Relaxed crystal structures

CeNi2Ge2 (I4/mmm), relaxed in r2SCAN:
{"group": "I4/mmm", "cell": {"a": 4.151, "c": 9.668}, "sites": [["Ce", "2a", 0, 0, 0], ["Ni", "4d", 0, 0.5, 0.25], ["Ge", "4e", 0, 0, 0.3668]]}

NiAlGe (I4/mmm), relaxed in r2SCAN:
{"group": "I4/mmm", "cell": {"a": 4.046, "c": 10.904}, "sites": [["Ni", "4e", 0, 0, 0.1219], ["Al", "4c", 0, 0.5, 0], ["Ge", "4d", 0, 0.5, 0.25]]}

Mg2NiGe (I4/mmm), relaxed in PBE:
{"group": "I4/mmm", "cell": {"a": 4.085, "c": 7.769}, "sites": [["Ni", "2a", 0, 0, 0], ["Ge", "2b", 0, 0, 0.5], ["Mg", "4d", 0, 0.5, 0.25]]}

Li2NiGe (I4/mmm), relaxed in r2SCAN:
{"group": "I4/mmm", "cell": {"a": 3.494, "c": 8.29}, "sites": [["Ni", "2a", 0, 0, 0], ["Ge", "2b", 0, 0, 0.5], ["Li", "4d", 0, 0.5, 0.25]]}

Ni3Ge (I4/mmm), relaxed in PBE:
{"group": "I4/mmm", "cell": {"a": 3.648, "c": 6.891}, "sites": [["Ge", "2a", 0, 0, 0], ["Ni", "2b", 0, 0, 0.5], ["Ni", "4d", 0, 0.5, 0.25]]}

LiNiAlGe (I4/mmm), relaxed in r2SCAN:
{"group": "I4/mmm", "cell": {"a": 4.268, "c": 11.292}, "sites": [["Ni", "4e", 0, 0, 0.1224], ["Li", "4e", 0, 0, 0.3645], ["Al", "4c", 0, 0.5, 0], ["Ge", "4d", 0, 0.5, 0.25]]}

NiBe2Ge (I4/mmm), relaxed in r2SCAN:
{"group": "I4/mmm", "cell": {"a": 3.896, "c": 11.206}, "sites": [["Ni", "4e", 0, 0, 0.1105], ["Be", "4e", 0, 0, 0.3989], ["Be", "4c", 0, 0.5, 0], ["Ge", "4d", 0, 0.5, 0.25]]}

Ni2Zn2Ge (I4/mmm), relaxed in r2SCAN:
{"group": "I4/mmm", "cell": {"a": 2.989, "c": 13.752}, "sites": [["Ge", "2a", 0, 0, 0], ["Zn", "4e", 0, 0, 0.1974], ["Ni", "4e", 0, 0, 0.4063]]}

ScNiGe (I4/mmm), relaxed in PBE:
{"group": "I4/mmm", "cell": {"a": 3.934, "c": 15.328}, "sites": [["Sc", "4e", 0, 0, 0.1274], ["Ni", "4d", 0, 0.5, 0.25], ["Ge", "4e", 0, 0, 0.3456]]}

Ni3Ge (I4/mmm), relaxed in r2SCAN:
{"group": "I4/mmm", "cell": {"a": 3.554, "c": 14.035}, "sites": [["Ge", "4e", 0, 0, 0.1271], ["Ni", "4e", 0, 0, 0.3768], ["Ni", "4c", 0, 0.5, 0], ["Ni", "4d", 0, 0.5, 0.25]]}
